Relaxed structures from a DFT study of the Ga vacancy at the Ga core of the 30° Shockley partial in GaAs (F-43m)

They can include metastable forms and reference structures, such as a clean host or a free molecule. Learned potentials proposed many of the starting structures, and made any amorphous part.

The defect in the dipole's cell (As288Ga287, charge +3), relaxed in r2SCAN:
575
Lattice="21.4436 -19.6645 0.9696 20.3312 19.6645 -0.8532 0 0 16.0337" pbc="T T T"
As 12.491 9.403 -0.352
Ga 28.729 10.206 -0.289
As 17.192 6.141 -0.177
Ga 26.453 6.949 -0.183
As 19.482 9.404 -0.17
As 26.425 9.395 -0.205
Ga 14.822 10.218 -0.242
Ga 21.798 10.214 -0.16
As 14.845 12.685 -0.233
Ga 17.177 13.494 -0.158
Ga 24.108 13.482 -0.163
Ga 17.262 3.688 -0.101
Ga 24.215 3.678 -0.059
As 24.152 6.128 -0.131
Ga 19.511 6.949 -0.141
As 21.797 12.67 -0.141
As 24.131 15.936 -0.098
As 17.235 15.957 -0.089
Ga 19.57 16.785 -0.055
As 21.917 2.857 -0.04
As 12.973 -0.455 0.148
As 19.744 -0.408 0.094
As 26.704 -0.421 0.124
Ga 15.22 0.416 0.069
Ga 22.049 0.406 0.092
Ga 28.97 0.464 0.091
As 17.571 -3.677 0.221
As 24.551 -3.683 0.243
Ga 19.877 -2.86 0.198
Ga 12.99 -2.916 0.289
Ga 26.872 -2.877 0.287
As 29.29 -6.952 0.423
As 31.635 -3.625 0.443
Ga 10.731 -6.305 0.464
Ga 31.62 -6.115 0.52
As 10.758 -3.896 0.47
As 8.396 -7.02 0.587
Ga 6.097 -2.901 0.705
Ga 33.996 -2.893 0.789
As 6.132 -0.427 0.841
Ga 3.893 0.445 0.938
As 34.262 -0.416 1.071
As 41.176 -0.412 1.059
Ga 38.881 0.431 1.101
As 4.219 2.885 1.186
Ga 6.583 3.684 1.259
Ga 34.544 3.794 1.442
As 6.636 6.141 1.37
As 34.541 6.221 1.511
Ga 32.209 0.665 1.621
Ga 8.981 6.921 1.564
Ga 11.325 10.236 1.631
As 11.428 2.809 1.687
As 32.229 3.047 1.676
As 13.687 6.132 1.731
Ga 29.911 6.993 1.702
As 29.899 9.43 1.703
As 9.577 -0.621 1.758
Ga 13.743 3.674 1.809
As 27.621 6.15 1.82
Ga 16.013 6.95 1.811
As 15.994 9.41 1.778
As 22.957 9.397 1.842
Ga 18.319 10.218 1.83
Ga 25.266 10.208 1.808
As 18.332 12.677 1.849
As 25.258 12.658 1.824
As 18.438 2.864 1.93
Ga 20.748 3.679 1.95
Ga 27.657 3.705 1.893
As 20.678 6.131 1.874
Ga 22.988 6.944 1.871
Ga 20.653 13.493 1.872
As 20.702 15.95 1.941
Ga 23.021 16.778 1.932
As 25.381 2.858 1.957
Ga 21.048 -15.948 2.146
As 16.291 -0.409 2.129
As 23.241 -0.415 2.108
Ga 11.762 0.395 2.079
Ga 18.592 0.415 2.097
Ga 25.538 0.41 2.112
As 18.727 -16.777 2.168
As 21.109 -13.494 2.237
As 21.056 -3.677 2.211
Ga 16.416 -2.862 2.226
Ga 23.369 -2.868 2.228
As 30.147 -0.408 2.158
Ga 23.432 -12.679 2.255
Ga 16.521 -12.648 2.291
As 16.511 -10.204 2.325
As 23.455 -10.222 2.292
Ga 18.822 -9.393 2.287
Ga 25.781 -9.413 2.343
As 25.776 -6.952 2.325
As 18.798 -6.942 2.278
Ga 14.161 -6.152 2.35
Ga 21.111 -6.13 2.269
As 14.122 -3.699 2.308
As 28.071 -3.678 2.33
Ga 28.103 -6.146 2.404
Ga 9.554 -3.01 2.4
Ga 30.405 -2.875 2.398
As 30.447 -10.267 2.497
Ga 11.88 -9.434 2.461
As 11.866 -6.994 2.49
As 32.787 -6.95 2.558
Ga 7.233 -6.207 2.605
Ga 35.126 -6.163 2.735
As 7.248 -3.76 2.655
Ga 7.483 0.414 2.735
As 35.175 -3.694 2.8
Ga 37.526 -2.886 2.891
As 2.822 -0.422 2.945
Ga 0.541 0.429 2.988
As 37.706 -0.416 3.084
Ga 35.444 0.483 3.132
As 7.794 2.825 3.253
As 35.621 2.922 3.422
Ga 10.17 3.583 3.612
As 10.162 6.068 3.601
Ga 33.395 6.993 3.553
Ga 31.054 3.786 3.733
As 31.08 6.213 3.693
Ga 12.49 6.926 3.71
As 12.491 9.404 3.662
Ga 28.736 10.226 3.723
As 17.188 6.134 3.833
Ga 26.458 6.956 3.831
As 19.484 9.404 3.84
As 26.431 9.405 3.804
Ga 14.82 10.22 3.771
Ga 21.801 10.217 3.848
As 14.84 12.688 3.785
Ga 24.124 13.492 3.845
As 14.93 2.857 3.857
As 28.814 2.892 3.909
Ga 17.254 3.678 3.911
As 24.158 6.131 3.877
Ga 19.508 6.947 3.869
As 21.809 12.675 3.868
Ga 17.172 13.491 3.852
As 17.228 15.951 3.922
As 24.173 15.951 3.91
As 21.926 2.859 3.967
Ga 24.223 3.68 3.957
Ga 19.557 16.779 3.955
As 22.185 -16.777 4.143
As 19.789 -0.409 4.097
As 26.711 -0.42 4.144
Ga 15.063 0.413 4.099
Ga 22.088 0.41 4.103
Ga 17.607 -15.935 4.195
Ga 24.517 -15.95 4.165
As 17.587 -3.682 4.227
Ga 19.89 -2.861 4.206
As 12.736 -0.433 4.201
Ga 28.981 0.461 4.161
As 17.648 -13.483 4.282
As 24.586 -13.496 4.262
Ga 19.963 -12.668 4.251
Ga 26.918 -12.688 4.333
As 19.975 -10.213 4.288
Ga 15.357 -9.404 4.344
Ga 22.293 -9.401 4.293
As 15.334 -6.957 4.338
As 22.277 -6.945 4.282
Ga 17.639 -6.134 4.284
Ga 24.598 -6.139 4.315
As 24.551 -3.681 4.253
Ga 12.943 -2.881 4.299
Ga 26.874 -2.875 4.309
As 13.054 -10.239 4.43
As 26.95 -10.227 4.36
As 29.292 -6.946 4.435
Ga 29.283 -9.421 4.475
Ga 10.672 -6.137 4.48
Ga 31.621 -6.105 4.533
As 10.638 -3.659 4.492
As 31.64 -3.616 4.464
As 8.385 -6.992 4.598
Ga 6.165 -2.905 4.708
Ga 34.007 -2.876 4.804
As 6.403 -0.44 4.805
Ga 4.075 0.418 4.918
As 34.297 -0.417 5.116
As 41.145 -0.419 5.072
Ga 38.867 0.436 5.118
As 4.247 2.874 5.186
Ga 6.597 3.675 5.253
As 6.646 6.137 5.367
Ga 34.55 3.774 5.49
As 34.545 6.21 5.539
Ga 8.986 6.925 5.566
Ga 11.324 10.249 5.641
As 11.388 2.786 5.718
As 32.235 3.046 5.73
As 13.677 6.115 5.744
Ga 29.911 6.987 5.721
As 29.899 9.429 5.71
Ga 32.257 0.654 5.762
Ga 13.725 3.651 5.826
As 27.621 6.147 5.83
Ga 16.006 6.942 5.82
As 15.992 9.404 5.787
Ga 18.317 10.217 5.839
Ga 25.264 10.205 5.816
As 25.253 12.654 5.839
As 18.442 2.863 5.934
Ga 27.67 3.699 5.93
As 20.68 6.131 5.881
Ga 22.989 6.943 5.877
As 22.956 9.395 5.851
As 18.332 12.677 5.857
Ga 20.654 13.493 5.877
As 20.704 15.952 5.944
Ga 23.023 16.785 5.929
As 25.387 2.857 5.97
Ga 20.75 3.678 5.954
As 16.31 -0.415 6.074
As 23.257 -0.41 6.13
Ga 18.603 0.413 6.066
As 18.724 -16.773 6.183
Ga 21.043 -15.945 6.156
As 21.109 -13.491 6.247
As 21.057 -3.674 6.224
Ga 16.417 -2.868 6.218
Ga 23.371 -2.864 6.24
As 30.158 -0.393 6.21
Ga 25.566 0.409 6.151
Ga 23.43 -12.672 6.264
Ga 16.519 -12.649 6.307
As 16.513 -10.203 6.34
As 23.455 -10.216 6.301
Ga 18.824 -9.392 6.299
As 18.799 -6.94 6.291
As 25.777 -6.948 6.335
Ga 14.166 -6.156 6.342
Ga 21.113 -6.129 6.281
As 14.123 -3.704 6.285
As 28.076 -3.669 6.345
Ga 11.63 0.385 6.275
Ga 11.879 -9.437 6.431
Ga 25.781 -9.408 6.353
As 11.867 -6.997 6.429
Ga 28.103 -6.134 6.415
Ga 30.414 -2.858 6.428
As 30.449 -10.262 6.504
As 32.783 -6.934 6.575
Ga 7.227 -6.214 6.627
Ga 9.523 -3.007 6.617
As 7.224 -3.774 6.703
Ga 35.118 -6.141 6.75
As 35.165 -3.673 6.828
Ga 37.521 -2.883 6.901
As 2.847 -0.412 6.893
Ga 7.348 0.434 6.934
Ga 0.553 0.428 6.959
As 37.736 -0.423 7.1
As 9.516 -0.615 7.248
Ga 35.455 0.408 7.259
As 7.759 2.853 7.281
As 35.631 2.889 7.456
Ga 10.149 3.602 7.634
As 10.155 6.081 7.612
Ga 33.378 7.022 7.561
As 31.079 6.209 7.707
Ga 12.487 6.931 7.718
As 12.491 9.407 7.667
Ga 28.727 10.213 7.729
Ga 31.108 3.765 7.839
As 17.194 6.139 7.841
Ga 26.454 6.951 7.838
As 19.483 9.403 7.848
As 26.424 9.398 7.812
Ga 14.821 10.224 7.777
As 14.843 12.694 7.788
As 14.951 2.855 7.864
As 28.84 2.881 7.919
Ga 17.262 3.686 7.915
As 24.152 6.127 7.884
Ga 19.512 6.948 7.876
Ga 21.799 10.214 7.857
As 21.799 12.67 7.877
Ga 17.175 13.499 7.861
Ga 24.109 13.482 7.854
As 24.131 15.936 7.92
As 17.231 15.96 7.933
As 21.916 2.857 7.974
Ga 24.217 3.675 7.963
Ga 19.566 16.784 7.964
As 22.191 -16.778 8.145
As 19.745 -0.408 8.105
Ga 15.219 0.416 8.084
Ga 22.052 0.405 8.101
Ga 24.523 -15.954 8.165
Ga 17.591 -15.941 8.21
As 17.57 -3.676 8.236
Ga 19.878 -2.861 8.212
As 12.972 -0.455 8.164
As 26.78 -0.397 8.168
As 17.654 -13.487 8.292
As 24.59 -13.498 8.262
Ga 19.965 -12.669 8.262
Ga 26.925 -12.696 8.336
As 19.979 -10.214 8.298
Ga 22.296 -9.4 8.303
As 15.32 -6.947 8.349
As 22.282 -6.944 8.291
Ga 17.63 -6.13 8.292
Ga 24.604 -6.133 8.325
As 24.557 -3.675 8.259
Ga 12.99 -2.916 8.305
Ga 26.878 -2.853 8.321
Ga 29.103 0.448 8.306
As 13.034 -10.198 8.437
As 26.953 -10.23 8.367
Ga 15.348 -9.398 8.353
As 29.294 -6.939 8.443
Ga 29.284 -9.417 8.483
Ga 10.731 -6.303 8.479
Ga 31.612 -6.065 8.544
As 10.758 -3.894 8.487
As 31.645 -3.578 8.491
As 8.395 -7.014 8.604
Ga 6.096 -2.901 8.722
Ga 33.998 -2.701 8.789
As 6.133 -0.427 8.861
As 33.937 -0.225 9.021
Ga 3.894 0.445 8.96
As 41.185 -0.415 9.083
Ga 38.888 0.42 9.132
As 4.22 2.886 9.204
Ga 6.583 3.685 9.276
As 6.638 6.143 9.387
Ga 34.426 3.758 9.462
As 34.529 6.203 9.529
Ga 8.983 6.924 9.581
Ga 11.325 10.248 9.646
As 32.243 2.731 9.683
As 11.428 2.809 9.703
As 13.688 6.131 9.746
Ga 29.91 7.001 9.717
As 29.895 9.439 9.72
As 9.577 -0.621 9.776
Ga 13.744 3.674 9.825
As 27.62 6.149 9.835
Ga 16.013 6.95 9.827
As 15.995 9.411 9.793
Ga 18.32 10.22 9.847
Ga 25.265 10.209 9.824
As 25.258 12.659 9.842
As 18.437 2.862 9.946
Ga 27.671 3.696 9.91
As 20.678 6.13 9.891
Ga 22.989 6.943 9.886
As 22.957 9.396 9.859
As 18.332 12.679 9.866
Ga 20.653 13.493 9.89
As 25.382 2.857 9.972
Ga 20.747 3.676 9.964
As 20.701 15.951 9.96
Ga 23.019 16.778 9.951
As 16.289 -0.41 10.143
As 23.23 -0.417 10.117
Ga 11.763 0.395 10.096
Ga 18.591 0.413 10.109
Ga 25.53 0.402 10.111
As 18.734 -16.781 10.188
Ga 21.048 -15.95 10.165
As 21.051 -3.68 10.227
Ga 16.417 -2.864 10.242
Ga 23.366 -2.87 10.24
As 21.114 -13.494 10.255
Ga 16.508 -12.664 10.307
Ga 23.436 -12.678 10.272
As 16.506 -10.212 10.342
As 23.459 -10.219 10.309
Ga 18.82 -9.399 10.304
As 18.794 -6.946 10.294
As 25.782 -6.944 10.342
Ga 21.11 -6.135 10.285
As 14.122 -3.699 10.325
As 28.093 -3.651 10.344
As 30.488 -0.225 10.25
Ga 25.784 -9.407 10.359
Ga 14.162 -6.152 10.367
Ga 28.109 -6.119 10.419
Ga 9.554 -3.009 10.418
Ga 30.389 -2.689 10.403
As 30.449 -10.262 10.513
Ga 11.878 -9.431 10.477
As 11.864 -6.991 10.506
As 32.784 -6.935 10.568
Ga 7.232 -6.204 10.622
Ga 35.112 -6.12 10.736
As 7.248 -3.758 10.673
As 35.157 -3.643 10.785
Ga 7.484 0.414 10.753
Ga 37.508 -2.861 10.901
As 2.821 -0.421 10.966
Ga 0.538 0.428 11.011
Ga 35.319 0.467 10.971
As 37.636 -0.393 11.078
As 7.795 2.826 11.271
As 35.61 2.904 11.408
Ga 10.171 3.582 11.629
Ga 31.09 3.739 11.586
As 10.163 6.069 11.617
Ga 33.378 6.99 11.551
As 31.074 6.188 11.688
Ga 12.491 6.927 11.725
As 12.492 9.404 11.673
Ga 28.732 10.23 11.738
As 17.188 6.133 11.849
Ga 26.457 6.958 11.839
As 26.428 9.408 11.821
Ga 14.818 10.229 11.779
As 14.835 12.701 11.782
As 14.93 2.856 11.873
As 28.828 2.869 11.908
Ga 17.254 3.676 11.928
As 24.156 6.131 11.893
Ga 19.508 6.946 11.885
As 19.484 9.403 11.856
Ga 21.801 10.217 11.865
As 21.809 12.675 11.885
Ga 17.167 13.5 11.864
Ga 24.124 13.492 11.863
As 17.22 15.963 11.929
As 24.173 15.952 11.927
Ga 28.958 0.392 12.004
As 21.92 2.858 11.982
Ga 24.218 3.678 11.962
Ga 19.551 16.784 11.97
As 19.779 -0.412 12.111
Ga 15.064 0.412 12.116
Ga 22.075 0.407 12.109
As 22.187 -16.778 12.162
Ga 17.585 -15.944 12.201
Ga 24.517 -15.95 12.184
As 17.584 -3.685 12.244
Ga 19.888 -2.866 12.222
As 12.737 -0.433 12.218
As 26.67 -0.422 12.151
As 17.647 -13.49 12.295
As 24.587 -13.495 12.279
Ga 19.961 -12.671 12.266
Ga 26.919 -12.688 12.35
As 19.973 -10.216 12.305
Ga 22.292 -9.405 12.309
As 22.273 -6.949 12.299
Ga 17.638 -6.138 12.301
Ga 24.595 -6.144 12.33
As 24.542 -3.688 12.268
Ga 12.944 -2.882 12.317
Ga 26.861 -2.872 12.302
As 13.05 -10.238 12.445
As 26.951 -10.225 12.377
Ga 15.354 -9.409 12.359
As 15.331 -6.96 12.355
As 29.294 -6.942 12.447
As 31.632 -3.602 12.445
Ga 29.283 -9.418 12.49
Ga 10.672 -6.136 12.498
Ga 31.618 -6.088 12.54
As 10.638 -3.659 12.51
As 8.384 -6.989 12.615
Ga 6.165 -2.905 12.726
Ga 33.988 -2.868 12.804
As 6.404 -0.44 12.823
Ga 4.076 0.418 12.937
As 34.262 -0.396 13.06
As 41.114 -0.414 13.085
Ga 38.822 0.434 13.105
As 4.247 2.874 13.204
Ga 6.597 3.675 13.271
Ga 34.534 3.776 13.445
As 6.646 6.136 13.383
Ga 32.173 0.653 13.535
As 34.537 6.21 13.538
Ga 8.986 6.923 13.582
As 11.389 2.785 13.734
As 32.214 3.038 13.662
Ga 29.909 6.982 13.706
As 29.898 9.425 13.719
Ga 11.325 10.242 13.652
Ga 13.725 3.65 13.843
As 13.677 6.115 13.759
As 27.618 6.148 13.84
Ga 16.005 6.943 13.834
As 15.99 9.407 13.797
Ga 25.263 10.205 13.834
Ga 27.66 3.7 13.884
As 20.679 6.13 13.899
Ga 22.989 6.942 13.893
As 22.955 9.394 13.868
Ga 18.316 10.218 13.853
As 18.33 12.68 13.868
As 25.253 12.653 13.857
Ga 20.652 13.495 13.892
Ga 23.023 16.786 13.945
As 18.441 2.863 13.952
As 25.378 2.86 13.981
Ga 20.749 3.677 13.971
As 20.703 15.954 13.957
As 16.31 -0.416 14.093
As 23.225 -0.417 14.143
As 30.12 -0.413 14.141
Ga 18.603 0.413 14.086
Ga 25.52 0.412 14.131
As 18.717 -16.777 14.189
Ga 21.037 -15.947 14.172
As 21.051 -3.679 14.242
Ga 16.417 -2.869 14.237
As 21.105 -13.493 14.263
Ga 16.514 -12.653 14.313
Ga 23.427 -12.674 14.281
As 23.453 -10.218 14.317
Ga 18.821 -9.395 14.315
As 18.795 -6.943 14.309
Ga 21.109 -6.133 14.298
As 14.123 -3.705 14.302
As 28.071 -3.677 14.347
Ga 23.365 -2.869 14.253
Ga 11.631 0.384 14.292
As 16.51 -10.207 14.356
Ga 11.878 -9.438 14.447
Ga 25.779 -9.412 14.37
As 11.867 -6.999 14.446
As 25.774 -6.952 14.35
Ga 14.165 -6.157 14.36
Ga 28.101 -6.141 14.426
Ga 30.406 -2.863 14.404
As 30.449 -10.265 14.518
As 32.786 -6.943 14.575
Ga 7.226 -6.215 14.646
Ga 9.524 -3.008 14.635
As 7.224 -3.775 14.721
Ga 35.123 -6.155 14.757
As 35.171 -3.686 14.817
Ga 37.522 -2.884 14.915
As 2.838 -0.41 14.906
Ga 0.541 0.429 14.966
Ga 7.35 0.434 14.951
As 37.695 -0.416 15.113
Ga 35.432 0.479 15.113
As 9.517 -0.615 15.265
As 7.759 2.852 15.298
As 35.617 2.915 15.432
As 10.154 6.08 15.628
Ga 33.386 7.02 15.562
Ga 10.149 3.601 15.65
Ga 31.045 3.794 15.701
As 31.076 6.221 15.706
Ga 12.487 6.929 15.734
As 14.951 2.855 15.881
As 28.808 2.897 15.915
As 22.187 -16.779 16.16
Ga 24.521 -15.954 16.181
Ga 17.603 -15.939 16.214
As 17.647 -13.487 16.304
As 24.587 -13.499 16.279
Ga 19.962 -12.67 16.276
As 19.975 -10.216 16.314
Ga 22.293 -9.403 16.319
As 22.278 -6.948 16.308
Ga 17.628 -6.13 16.311
Ga 24.598 -6.14 16.339
Ga 26.923 -12.7 16.352
As 26.95 -10.235 16.383
Ga 15.347 -9.397 16.368
As 15.319 -6.948 16.366
As 13.034 -10.203 16.453
Ga 29.283 -9.428 16.498
